Relaxed surfaces of Ti5Si3C (P63/mcm)

Miller indices refer to the conventional cell with roughly a = 7.5 Å, c = 5.2 Å. A slab's termination, or an adsorbate's site, needn't be the most stable one. Unless it was free, the lattice is the bulk crystal's, which may come from another functional.

A (11-22) slab with O added as an adsorbate (8 C, 1 O, 24 Si and 40 Ti atoms), relaxed in r2SCAN with the first 37 atoms held:
73
Lattice="9.0612 0 0 0 12.9006 0 0 0 22.3926" pbc="T T F"
Si 0.424 0 6.283
Ti 4.765 1.47 6.47
Ti 4.765 11.43 6.47
C 6.129 0 6.585
Ti 1.521 2.22 6.648
Ti 6.14 4.266 6.635
Ti 6.14 8.635 6.635
Ti 1.521 10.68 6.648
Si 8.65 3.829 6.654
Si 8.65 9.072 6.654
C 1.524 6.45 6.838
Ti 8.648 6.45 6.837
Si 3.664 3.802 6.991
Ti 3.599 6.45 6.971
Si 3.664 9.099 6.991
Si 2.783 0 7.26
Ti 7.572 1.456 7.387
Ti 7.572 11.444 7.387
Si 6.186 6.45 7.964
Ti 1.635 4.915 8.281
Ti 1.635 7.985 8.281
Si 5.58 2.622 8.618
Si 5.58 10.279 8.618
Ti 5.432 0 8.865
C 7.54 0 8.893
Ti 3 2.115 8.878
Ti 7.507 4.361 8.914
C 3.07 6.45 8.904
Ti 7.507 8.539 8.914
Ti 3 10.785 8.878
Ti 0.698 0 9.013
Si 0.424 2.638 8.993
Si 0.424 10.262 8.993
Ti 4.533 4.949 9.464
Si 8.946 6.45 9.536
Ti 4.533 7.952 9.464
Si 3.176 0 10.357
Ti 7.597 1.49 10.447
Ti 7.597 11.411 10.447
Si 2.552 3.859 10.751
Si 2.552 9.041 10.751
Ti 2.369 6.45 10.891
C 0 0 10.983
Ti 4.528 2.224 11.029
Ti 0.032 4.394 11.047
C 4.59 6.45 11.002
Ti 0.032 8.506 11.047
Ti 4.528 10.677 11.029
Ti 6.693 6.45 11.054
Si 6.564 3.788 11.341
Si 6.564 9.113 11.341
Si 5.652 0 11.464
Ti 1.425 1.538 11.58
Ti 1.426 11.363 11.58
Ti 4.531 4.993 12.502
Ti 4.531 7.907 12.502
Si 8.445 2.665 12.832
Si 0.328 6.45 12.798
Si 8.445 10.236 12.832
C 1.505 0 13.028
Ti 8.495 0 12.959
Ti 3.419 0 13.078
Ti 1.695 4.121 13.159
Ti 1.695 8.779 13.159
C 5.998 6.45 13.324
Ti 6.127 1.627 13.361
Ti 6.127 11.274 13.361
Si 3.703 2.564 13.502
Ti 7.353 4.985 13.456
Ti 7.353 7.915 13.456
Si 3.703 10.337 13.502
Si 2.63 6.45 13.617
O 6.82 -0.001 14.183

A (11-22) slab with O added as an adsorbate (8 C, 1 O, 24 Si and 40 Ti atoms), relaxed in r2SCAN with the first 37 atoms held:
73
Lattice="9.0612 0 0 0 12.9006 0 0 0 22.3926" pbc="T T F"
Si 0.424 0 6.283
Ti 4.765 1.47 6.47
Ti 4.765 11.43 6.47
C 6.129 0 6.585
Ti 1.521 2.22 6.648
Ti 6.14 4.266 6.635
Ti 6.14 8.635 6.635
Ti 1.521 10.68 6.648
Si 8.65 3.829 6.654
Si 8.65 9.072 6.654
C 1.524 6.45 6.838
Ti 8.648 6.45 6.837
Si 3.664 3.802 6.991
Ti 3.599 6.45 6.971
Si 3.664 9.099 6.991
Si 2.783 0 7.26
Ti 7.572 1.456 7.387
Ti 7.572 11.444 7.387
Si 6.186 6.45 7.964
Ti 1.635 4.915 8.281
Ti 1.635 7.985 8.281
Si 5.58 2.622 8.618
Si 5.58 10.279 8.618
Ti 5.432 0 8.865
C 7.54 0 8.893
Ti 3 2.115 8.878
Ti 7.507 4.361 8.914
C 3.07 6.45 8.904
Ti 7.507 8.539 8.914
Ti 3 10.785 8.878
Ti 0.698 0 9.013
Si 0.424 2.638 8.993
Si 0.424 10.262 8.993
Ti 4.533 4.949 9.464
Si 8.946 6.45 9.536
Ti 4.533 7.952 9.464
Si 3.176 0 10.357
Ti 7.592 1.502 10.424
Ti 7.599 11.397 10.424
Si 2.591 3.829 10.846
Ti 2.359 6.464 10.884
Si 2.625 9.089 10.894
C 0.002 0.005 10.994
Ti 4.594 2.119 10.976
Ti 0.024 4.343 11.025
C 4.573 6.445 11.003
Ti 6.68 6.45 11.032
Ti 0.054 8.569 11.018
Ti 4.608 10.79 10.971
Si 6.535 3.813 11.307
Si 6.534 9.065 11.264
Ti 1.431 1.54 11.647
Ti 1.441 11.379 11.638
Si 5.925 12.88 11.839
Ti 4.534 5.004 12.507
Ti 4.54 7.916 12.506
Si 0.254 6.462 12.626
Ti 8.533 0.006 12.917
Si 8.423 2.65 12.92
Si 8.465 10.259 12.91
Ti 3.535 0.046 13.119
C 1.572 12.893 13.08
Si 3.403 2.661 13.22
Ti 1.507 4.25 13.202
Ti 1.537 8.676 13.247
Si 3.467 10.295 13.238
Ti 5.989 10.721 13.23
Ti 5.878 2.073 13.308
C 5.975 6.453 13.319
Ti 7.347 4.993 13.431
Ti 7.339 7.932 13.425
Si 2.63 6.458 13.606
O 4.266 1.524 14.296

A (11-22) slab (8 C, 24 Si and 40 Ti atoms), relaxed in r2SCAN with the first 37 atoms held:
72
Lattice="9.0612 0 0 0 12.9006 0 0 0 22.3926" pbc="T T F"
Si 0.424 0 6.283
Ti 4.765 1.47 6.47
Ti 4.765 11.43 6.47
C 6.129 0 6.585
Ti 1.521 2.22 6.648
Ti 6.14 4.266 6.635
Ti 6.14 8.635 6.635
Ti 1.521 10.68 6.648
Si 8.65 3.829 6.654
Si 8.65 9.072 6.654
C 1.524 6.45 6.838
Ti 8.648 6.45 6.837
Si 3.664 3.802 6.991
Ti 3.599 6.45 6.971
Si 3.664 9.099 6.991
Si 2.783 0 7.26
Ti 7.572 1.456 7.387
Ti 7.572 11.444 7.387
Si 6.186 6.45 7.964
Ti 1.635 4.915 8.281
Ti 1.635 7.985 8.281
Si 5.58 2.622 8.618
Si 5.58 10.279 8.618
Ti 5.432 0 8.865
C 7.54 0 8.893
Ti 3 2.115 8.878
Ti 7.507 4.361 8.914
C 3.07 6.45 8.904
Ti 7.507 8.539 8.914
Ti 3 10.785 8.878
Ti 0.698 0 9.013
Si 0.424 2.638 8.993
Si 0.424 10.262 8.993
Ti 4.533 4.949 9.464
Si 8.946 6.45 9.536
Ti 4.533 7.952 9.464
Si 3.176 0 10.357
Ti 7.59 1.501 10.427
Ti 7.59 11.4 10.427
Si 2.636 3.812 10.899
Ti 2.363 6.45 10.878
Si 2.636 9.089 10.9
C 9.051 0 10.989
Ti 4.615 2.089 10.978
Ti 0.06 4.337 11.015
C 4.582 6.45 11
Ti 6.689 6.45 11.029
Ti 0.06 8.564 11.015
Ti 4.615 10.812 10.978
Si 6.541 3.828 11.277
Si 6.541 9.072 11.276
Ti 1.424 1.535 11.613
Ti 1.424 11.366 11.614
Si 5.934 0 11.926
Ti 4.549 4.995 12.505
Ti 4.549 7.906 12.505
Si 0.276 6.45 12.632
Ti 8.52 0 12.921
Si 8.454 2.648 12.902
Si 8.454 10.252 12.902
C 1.537 0 13.057
Ti 3.471 0 13.057
Si 3.47 2.623 13.238
Ti 1.536 4.229 13.244
Ti 1.536 8.672 13.244
Si 3.47 10.278 13.237
Ti 5.978 2.18 13.259
C 5.99 6.45 13.31
Ti 5.979 10.72 13.259
Ti 7.355 4.98 13.426
Ti 7.355 7.921 13.426
Si 2.632 6.45 13.606

A (11-22) slab (8 C, 24 Si and 40 Ti atoms), relaxed in HSE06+D4 with the first 37 atoms held:
72
Lattice="9.0612 0 0 0 12.9006 0 0 0 22.3926" pbc="T T F"
Si 0.424 0 6.283
Ti 4.765 1.47 6.47
Ti 4.765 11.43 6.47
C 6.129 0 6.585
Ti 1.521 2.22 6.648
Ti 6.14 4.266 6.635
Ti 6.14 8.635 6.635
Ti 1.521 10.68 6.648
Si 8.65 3.829 6.654
Si 8.65 9.072 6.654
C 1.524 6.45 6.838
Ti 8.648 6.45 6.837
Si 3.664 3.802 6.991
Ti 3.599 6.45 6.971
Si 3.664 9.099 6.991
Si 2.783 0 7.26
Ti 7.572 1.456 7.387
Ti 7.572 11.444 7.387
Si 6.186 6.45 7.964
Ti 1.635 4.915 8.281
Ti 1.635 7.985 8.281
Si 5.58 2.622 8.618
Si 5.58 10.279 8.618
Ti 5.432 0 8.865
C 7.54 0 8.893
Ti 3 2.115 8.878
Ti 7.507 4.361 8.914
C 3.07 6.45 8.904
Ti 7.507 8.539 8.914
Ti 3 10.785 8.878
Ti 0.698 0 9.013
Si 0.424 2.638 8.993
Si 0.424 10.262 8.993
Ti 4.533 4.949 9.464
Si 8.946 6.45 9.536
Ti 4.533 7.952 9.464
Si 3.176 0 10.357
Ti 7.586 1.501 10.399
Ti 7.586 11.4 10.399
Ti 2.36 6.45 10.839
Si 2.629 3.818 10.859
Si 2.629 9.083 10.859
C 9.053 0 10.959
Ti 4.608 2.096 10.951
Ti 0.056 4.338 10.986
C 4.578 6.45 10.972
Ti 6.678 6.45 10.989
Ti 0.056 8.563 10.986
Ti 4.608 10.805 10.951
Si 6.53 3.834 11.232
Si 6.53 9.066 11.232
Ti 1.422 1.534 11.583
Ti 1.422 11.367 11.583
Si 5.919 0 11.87
Ti 4.548 5.003 12.456
Ti 4.548 7.898 12.456
Si 0.269 6.45 12.571
Si 8.446 2.646 12.839
Si 8.446 10.254 12.839
Ti 8.507 0 12.858
C 1.537 0 12.995
Ti 3.451 0 13.019
Ti 5.98 2.18 13.202
Si 3.474 2.626 13.19
Ti 1.537 4.227 13.195
Ti 1.537 8.673 13.195
Si 3.474 10.275 13.19
Ti 5.98 10.721 13.202
C 5.989 6.45 13.255
Ti 7.352 4.993 13.364
Ti 7.352 7.908 13.364
Si 2.624 6.45 13.532

A (11-22) slab with O added as an adsorbate (8 C, 1 O, 24 Si and 40 Ti atoms), relaxed in HSE06+D4 with the first 37 atoms held:
73
Lattice="9.0612 0 0 0 12.9006 0 0 0 22.3926" pbc="T T F"
Si 0.424 0 6.283
Ti 4.765 1.47 6.47
Ti 4.765 11.43 6.47
C 6.129 0 6.585
Ti 1.521 2.22 6.648
Ti 6.14 4.266 6.635
Ti 6.14 8.635 6.635
Ti 1.521 10.68 6.648
Si 8.65 3.829 6.654
Si 8.65 9.072 6.654
C 1.524 6.45 6.838
Ti 8.648 6.45 6.837
Si 3.664 3.802 6.991
Ti 3.599 6.45 6.971
Si 3.664 9.099 6.991
Si 2.783 0 7.26
Ti 7.572 1.456 7.387
Ti 7.572 11.444 7.387
Si 6.186 6.45 7.964
Ti 1.635 4.915 8.281
Ti 1.635 7.985 8.281
Si 5.58 2.622 8.618
Si 5.58 10.279 8.618
Ti 5.432 0 8.865
C 7.54 0 8.893
Ti 3 2.115 8.878
Ti 7.507 4.361 8.914
C 3.07 6.45 8.904
Ti 7.507 8.539 8.914
Ti 3 10.785 8.878
Ti 0.698 0 9.013
Si 0.424 2.638 8.993
Si 0.424 10.262 8.993
Ti 4.533 4.949 9.464
Si 8.946 6.45 9.536
Ti 4.533 7.952 9.464
Si 3.176 0 10.357
Ti 7.598 1.482 10.424
Ti 7.598 11.419 10.424
Si 2.553 3.859 10.723
Si 2.553 9.041 10.724
Ti 2.372 6.45 10.853
C 9.058 0 10.959
Ti 4.536 2.222 10.988
Ti 0.028 4.389 11.021
C 4.592 6.45 10.971
Ti 6.685 6.45 11.014
Ti 0.028 8.512 11.021
Ti 4.536 10.678 10.988
Si 6.553 3.796 11.287
Si 6.553 9.104 11.287
Si 5.639 0 11.434
Ti 1.422 1.538 11.55
Ti 1.422 11.363 11.551
Ti 4.527 4.998 12.454
Ti 4.527 7.903 12.454
Si 0.315 6.45 12.729
Si 8.439 2.655 12.775
Si 8.439 10.245 12.775
Ti 8.505 0 12.917
C 1.507 0 12.973
Ti 3.398 0 13.039
Ti 1.691 4.129 13.125
Ti 1.691 8.772 13.125
Ti 6.129 1.599 13.314
C 6.01 6.45 13.273
Ti 6.13 11.301 13.314
Si 3.68 2.563 13.407
Ti 7.344 4.987 13.385
Ti 7.344 7.914 13.385
Si 3.68 10.337 13.407
Si 2.631 6.45 13.551
O 6.836 -0.001 14.142
